Relaxed structures from a DFT study of CH3CH2CH2 adsorbed on Al-terminated γ-TiAl(110)

They can include metastable forms and reference structures, such as a clean host or a free molecule. Learned potentials proposed many of the starting structures, and made any amorphous part.

A slab (Al48C3H7Ti36), relaxed in rev-vdW-DF2 with the first 48 atoms held:
94
Lattice="12.1905 0 0 -4.0635 11.2331 0 0 0 27.5" pbc="T T F"
Al 0 1.404 6
Al 4.064 1.404 6
Al 8.127 1.404 6
Al 0 4.212 6
Al 4.064 4.212 6
Al 8.127 4.212 6
Al 0 7.021 6
Al 4.064 7.021 6
Al 8.127 7.021 6
Al 0 9.829 6
Al 4.064 9.829 6
Al 8.127 9.829 6
Ti 2.032 0 7.404
Ti 6.095 0 7.404
Ti 10.159 0 7.404
Ti 2.032 2.808 7.404
Ti 6.095 2.808 7.404
Ti 10.159 2.808 7.404
Ti -2.032 5.617 7.404
Ti 2.032 5.617 7.404
Ti 6.095 5.617 7.404
Ti -2.032 8.425 7.404
Ti 2.032 8.425 7.404
Ti 6.095 8.425 7.404
Al 0 1.404 8.808
Al 4.064 1.404 8.808
Al 8.127 1.404 8.808
Al 0 4.212 8.808
Al 4.064 4.212 8.808
Al 8.127 4.212 8.808
Al 0 7.021 8.808
Al 4.064 7.021 8.808
Al 8.127 7.021 8.808
Al 0 9.829 8.808
Al 4.064 9.829 8.808
Al 8.127 9.829 8.808
Ti 2.032 0 10.212
Ti 6.095 0 10.212
Ti 10.159 0 10.212
Ti 2.032 2.808 10.212
Ti 6.095 2.808 10.212
Ti 10.159 2.808 10.212
Ti -2.032 5.617 10.212
Ti 2.032 5.617 10.212
Ti 6.095 5.617 10.212
Ti -2.032 8.425 10.212
Ti 2.032 8.425 10.212
Ti 6.095 8.425 10.212
Al 0.006 1.405 11.642
Al 4.062 1.404 11.64
Al 8.12 1.404 11.645
Al 0 4.206 11.637
Al 4.066 4.225 11.619
Al 8.125 4.203 11.639
Al -0.003 7.015 11.633
Al 4.067 7.027 11.632
Al 8.127 7.02 11.632
Al -0.001 9.816 11.621
Al 4.064 9.838 11.637
Al 8.128 9.836 11.637
Ti 2.059 2.813 13.037
Ti 2.029 5.62 13.038
Ti 6.107 5.621 13.038
Ti 10.153 5.604 13.049
Ti -2.043 8.419 13.039
Ti 2.039 8.424 13.037
Ti 6.102 8.437 13.046
Ti -2.005 11.227 13.041
Ti 10.16 0.011 13.07
Ti 6.058 2.809 13.053
Ti 10.161 2.799 13.072
Ti 1.997 11.23 13.05
Al 4.07 4.253 14.333
Al -0.002 9.789 14.337
Al 0.059 1.406 14.386
Al 8.077 1.405 14.385
Al 0.016 4.207 14.369
Al 8.112 4.202 14.37
Al -0.003 7.013 14.359
Al 4.069 7.031 14.358
Al 8.127 7.02 14.368
Al 4.056 9.834 14.364
Al 8.141 9.839 14.369
Al 4.062 1.395 14.723
C 3.908 1.538 16.734
H 2.058 11.041 16.674
H 3.306 2.45 16.905
H 5.921 2.311 17.047
H 3.285 0.696 17.091
C 5.22 1.601 17.528
C 5.894 0.237 17.663
H 6.837 0.3 18.228
H 1.17 10.759 18.185
H 5.032 2.008 18.538

A slab (Al48C3H7Ti36), relaxed in rev-vdW-DF2 with the first 48 atoms held:
94
Lattice="12.1905 0 0 -4.0635 11.2331 0 0 0 27.5" pbc="T T F"
Al 0 1.404 6
Al 4.064 1.404 6
Al 8.127 1.404 6
Al 0 4.212 6
Al 4.064 4.212 6
Al 8.127 4.212 6
Al 0 7.021 6
Al 4.064 7.021 6
Al 8.127 7.021 6
Al 0 9.829 6
Al 4.064 9.829 6
Al 8.127 9.829 6
Ti 2.032 0 7.404
Ti 6.095 0 7.404
Ti 10.159 0 7.404
Ti 2.032 2.808 7.404
Ti 6.095 2.808 7.404
Ti 10.159 2.808 7.404
Ti -2.032 5.617 7.404
Ti 2.032 5.617 7.404
Ti 6.095 5.617 7.404
Ti -2.032 8.425 7.404
Ti 2.032 8.425 7.404
Ti 6.095 8.425 7.404
Al 0 1.404 8.808
Al 4.064 1.404 8.808
Al 8.127 1.404 8.808
Al 0 4.212 8.808
Al 4.064 4.212 8.808
Al 8.127 4.212 8.808
Al 0 7.021 8.808
Al 4.064 7.021 8.808
Al 8.127 7.021 8.808
Al 0 9.829 8.808
Al 4.064 9.829 8.808
Al 8.127 9.829 8.808
Ti 2.032 0 10.212
Ti 6.095 0 10.212
Ti 10.159 0 10.212
Ti 2.032 2.808 10.212
Ti 6.095 2.808 10.212
Ti 10.159 2.808 10.212
Ti -2.032 5.617 10.212
Ti 2.032 5.617 10.212
Ti 6.095 5.617 10.212
Ti -2.032 8.425 10.212
Ti 2.032 8.425 10.212
Ti 6.095 8.425 10.212
Al -0.007 1.404 11.645
Al 4.07 1.404 11.643
Al 8.127 1.405 11.64
Al -0.001 4.204 11.638
Al 4.064 4.205 11.637
Al 8.129 4.226 11.621
Al 0 7.02 11.633
Al 4.06 7.014 11.632
Al 8.131 7.027 11.632
Al 0.001 9.836 11.637
Al 4.063 9.816 11.62
Al 8.127 9.837 11.639
Ti 6.124 2.815 13.04
Ti 10.125 2.813 13.048
Ti -2.02 5.622 13.039
Ti 2.026 5.604 13.048
Ti 6.09 5.621 13.038
Ti -2.026 8.438 13.049
Ti 2.021 8.418 13.038
Ti 6.101 8.422 13.038
Ti 2.063 11.227 13.04
Ti 6.06 11.228 13.046
Ti 2.033 0.01 13.072
Ti 2.034 2.797 13.071
Al 8.131 4.253 14.339
Al 4.061 9.787 14.339
Al -0.055 1.403 14.384
Al 4.123 1.404 14.386
Al -0.014 4.202 14.369
Al 4.078 4.206 14.369
Al 0.001 7.021 14.368
Al 4.058 7.012 14.359
Al 8.132 7.03 14.358
Al 0.019 9.839 14.37
Al 8.112 9.836 14.369
Al 8.121 1.408 14.706
C 8.093 1.382 16.719
H 7.442 2.214 17.05
H 4.206 10.472 17.01
H 2.545 11.065 17.027
H 9.117 1.635 17.053
C 7.632 0.076 17.366
C 7.669 0.096 18.896
H 8.688 0.296 19.259
H 7.015 0.89 19.288
H 3.272 10.372 19.324

A slab (Al48C3H7Ti36), relaxed in rev-vdW-DF2 with the first 48 atoms held:
94
Lattice="12.1905 0 0 -4.0635 11.2331 0 0 0 27.5" pbc="T T F"
Al 0 1.404 6
Al 4.064 1.404 6
Al 8.127 1.404 6
Al 0 4.212 6
Al 4.064 4.212 6
Al 8.127 4.212 6
Al 0 7.021 6
Al 4.064 7.021 6
Al 8.127 7.021 6
Al 0 9.829 6
Al 4.064 9.829 6
Al 8.127 9.829 6
Ti 2.032 0 7.404
Ti 6.095 0 7.404
Ti 10.159 0 7.404
Ti 2.032 2.808 7.404
Ti 6.095 2.808 7.404
Ti 10.159 2.808 7.404
Ti -2.032 5.617 7.404
Ti 2.032 5.617 7.404
Ti 6.095 5.617 7.404
Ti -2.032 8.425 7.404
Ti 2.032 8.425 7.404
Ti 6.095 8.425 7.404
Al 0 1.404 8.808
Al 4.064 1.404 8.808
Al 8.127 1.404 8.808
Al 0 4.212 8.808
Al 4.064 4.212 8.808
Al 8.127 4.212 8.808
Al 0 7.021 8.808
Al 4.064 7.021 8.808
Al 8.127 7.021 8.808
Al 0 9.829 8.808
Al 4.064 9.829 8.808
Al 8.127 9.829 8.808
Ti 2.032 0 10.212
Ti 6.095 0 10.212
Ti 10.159 0 10.212
Ti 2.032 2.808 10.212
Ti 6.095 2.808 10.212
Ti 10.159 2.808 10.212
Ti -2.032 5.617 10.212
Ti 2.032 5.617 10.212
Ti 6.095 5.617 10.212
Ti -2.032 8.425 10.212
Ti 2.032 8.425 10.212
Ti 6.095 8.425 10.212
Al -0.001 1.412 11.637
Al 4.064 1.412 11.637
Al 8.126 1.392 11.622
Al -0.008 4.212 11.644
Al 4.07 4.213 11.643
Al 8.126 4.212 11.642
Al -0.002 7.012 11.638
Al 4.064 7.013 11.638
Al 8.13 7.033 11.622
Al 0 9.829 11.632
Al 4.061 9.822 11.633
Al 8.131 9.835 11.632
Ti 2.039 0.013 13.047
Ti 6.123 2.803 13.04
Ti 6.125 5.622 13.042
Ti 10.123 5.619 13.049
Ti -2.019 8.431 13.038
Ti 2.025 8.412 13.049
Ti 6.091 8.427 13.038
Ti 2.02 11.228 13.038
Ti 6.101 11.229 13.038
Ti 2.03 2.819 13.069
Ti 10.121 2.804 13.05
Ti 2.029 5.607 13.07
Al 8.122 1.362 14.342
Al 8.133 7.059 14.34
Al -0.011 1.408 14.363
Al 4.079 1.416 14.37
Al -0.05 4.212 14.382
Al 4.12 4.214 14.381
Al -0.017 7.011 14.369
Al 4.076 7.012 14.368
Al 0.001 9.829 14.368
Al 4.06 9.819 14.358
Al 8.133 9.838 14.358
Al 8.183 4.214 14.729
H 10.224 2.618 16.695
C 7.92 4.222 16.731
H 6.859 4.51 16.855
H 7.759 2.06 16.964
H 8.517 5.05 17.156
C 8.219 2.926 17.491
C 9.714 2.671 17.67
H 9.909 1.729 18.205
H 10.18 3.49 18.242
H 7.733 2.939 18.483

A slab (Al48C3H7Ti36), relaxed in rev-vdW-DF2 with the first 48 atoms held:
94
Lattice="12.1905 0 0 -4.0635 11.2331 0 0 0 27.5" pbc="T T F"
Al 0 1.404 6
Al 4.064 1.404 6
Al 8.127 1.404 6
Al 0 4.212 6
Al 4.064 4.212 6
Al 8.127 4.212 6
Al 0 7.021 6
Al 4.064 7.021 6
Al 8.127 7.021 6
Al 0 9.829 6
Al 4.064 9.829 6
Al 8.127 9.829 6
Ti 2.032 0 7.404
Ti 6.095 0 7.404
Ti 10.159 0 7.404
Ti 2.032 2.808 7.404
Ti 6.095 2.808 7.404
Ti 10.159 2.808 7.404
Ti -2.032 5.617 7.404
Ti 2.032 5.617 7.404
Ti 6.095 5.617 7.404
Ti -2.032 8.425 7.404
Ti 2.032 8.425 7.404
Ti 6.095 8.425 7.404
Al 0 1.404 8.808
Al 4.064 1.404 8.808
Al 8.127 1.404 8.808
Al 0 4.212 8.808
Al 4.064 4.212 8.808
Al 8.127 4.212 8.808
Al 0 7.021 8.808
Al 4.064 7.021 8.808
Al 8.127 7.021 8.808
Al 0 9.829 8.808
Al 4.064 9.829 8.808
Al 8.127 9.829 8.808
Ti 2.032 0 10.212
Ti 6.095 0 10.212
Ti 10.159 0 10.212
Ti 2.032 2.808 10.212
Ti 6.095 2.808 10.212
Ti 10.159 2.808 10.212
Ti -2.032 5.617 10.212
Ti 2.032 5.617 10.212
Ti 6.095 5.617 10.212
Ti -2.032 8.425 10.212
Ti 2.032 8.425 10.212
Ti 6.095 8.425 10.212
Al -0.004 1.398 11.632
Al 4.067 1.411 11.632
Al 8.127 1.405 11.633
Al -0.002 4.2 11.62
Al 4.063 4.22 11.637
Al 8.129 4.221 11.639
Al 0.001 7.022 11.64
Al 4.057 7.021 11.643
Al 8.134 7.021 11.645
Al 0.001 9.842 11.621
Al 4.063 9.822 11.637
Al 8.127 9.82 11.638
Ti 2.025 0.004 13.037
Ti 6.107 0.007 13.04
Ti 2.035 2.804 13.036
Ti 6.101 2.821 13.05
Ti 10.149 2.804 13.039
Ti -1.996 5.612 13.048
Ti 2.002 5.611 13.038
Ti -1.998 8.43 13.047
Ti 2.003 8.432 13.041
Ti 6.09 11.221 13.048
Ti 6.093 5.627 13.072
Ti 6.094 8.414 13.071
Al -0.002 4.172 14.34
Al 0 9.87 14.338
Al -0.004 1.395 14.359
Al 4.067 1.414 14.358
Al 8.128 1.405 14.368
Al 4.045 4.219 14.369
Al 8.143 4.224 14.37
Al 4.005 7.019 14.386
Al 8.181 7.021 14.384
Al 4.049 9.82 14.37
Al 8.14 9.822 14.368
Al 0.006 7.026 14.706
C 0.048 7.008 16.719
H -0.051 4.86 17.023
H 1.588 5.51 17.016
H 0.671 7.863 17.042
H -0.982 7.224 17.06
C 0.561 5.721 17.367
C 0.542 5.75 18.897
H 0.913 4.808 19.327
H -0.479 5.918 19.273
H 1.174 6.569 19.276

A slab (Al48C3H7Ti36), relaxed in rev-vdW-DF2 with the first 48 atoms held:
94
Lattice="12.1905 0 0 -4.0635 11.2331 0 0 0 27.5" pbc="T T F"
Al 0 1.404 6
Al 4.064 1.404 6
Al 8.127 1.404 6
Al 0 4.212 6
Al 4.064 4.212 6
Al 8.127 4.212 6
Al 0 7.021 6
Al 4.064 7.021 6
Al 8.127 7.021 6
Al 0 9.829 6
Al 4.064 9.829 6
Al 8.127 9.829 6
Ti 2.032 0 7.404
Ti 6.095 0 7.404
Ti 10.159 0 7.404
Ti 2.032 2.808 7.404
Ti 6.095 2.808 7.404
Ti 10.159 2.808 7.404
Ti -2.032 5.617 7.404
Ti 2.032 5.617 7.404
Ti 6.095 5.617 7.404
Ti -2.032 8.425 7.404
Ti 2.032 8.425 7.404
Ti 6.095 8.425 7.404
Al 0 1.404 8.808
Al 4.064 1.404 8.808
Al 8.127 1.404 8.808
Al 0 4.212 8.808
Al 4.064 4.212 8.808
Al 8.127 4.212 8.808
Al 0 7.021 8.808
Al 4.064 7.021 8.808
Al 8.127 7.021 8.808
Al 0 9.829 8.808
Al 4.064 9.829 8.808
Al 8.127 9.829 8.808
Ti 2.032 0 10.212
Ti 6.095 0 10.212
Ti 10.159 0 10.212
Ti 2.032 2.808 10.212
Ti 6.095 2.808 10.212
Ti 10.159 2.808 10.212
Ti -2.032 5.617 10.212
Ti 2.032 5.617 10.212
Ti 6.095 5.617 10.212
Ti -2.032 8.425 10.212
Ti 2.032 8.425 10.212
Ti 6.095 8.425 10.212
Al -0.008 1.404 11.643
Al 4.07 1.404 11.643
Al 8.126 1.404 11.641
Al -0.001 4.205 11.637
Al 4.064 4.204 11.637
Al 8.129 4.224 11.623
Al 0.001 7.021 11.633
Al 4.061 7.015 11.632
Al 8.131 7.027 11.632
Al 0.001 9.837 11.638
Al 4.063 9.817 11.622
Al 8.126 9.836 11.637
Ti 6.124 2.814 13.041
Ti -2.019 5.623 13.04
Ti 2.027 5.605 13.047
Ti 6.088 5.618 13.037
Ti -2.027 8.437 13.049
Ti 2.022 8.422 13.04
Ti 6.102 8.42 13.036
Ti 2.062 11.228 13.045
Ti 6.061 11.23 13.047
Ti 2.027 0.01 13.069
Ti 2.03 2.798 13.069
Ti 10.122 2.813 13.051
Al 8.128 4.254 14.343
Al 4.066 9.791 14.34
Al -0.05 1.402 14.381
Al 4.119 1.405 14.381
Al -0.012 4.205 14.364
Al 4.077 4.204 14.369
Al 0.001 7.022 14.368
Al 4.061 7.012 14.358
Al 8.133 7.028 14.358
Al 0.013 9.842 14.369
Al 8.111 9.835 14.368
Al 8.188 1.404 14.731
C 7.931 1.393 16.733
H 10.272 2.948 16.68
H 6.864 1.136 16.86
H 7.829 3.556 16.986
H 8.506 0.545 17.151
C 8.273 2.675 17.501
C 9.775 2.892 17.663
H 10.23 2.054 18.215
H 10 3.821 18.208
H 7.798 2.665 18.499
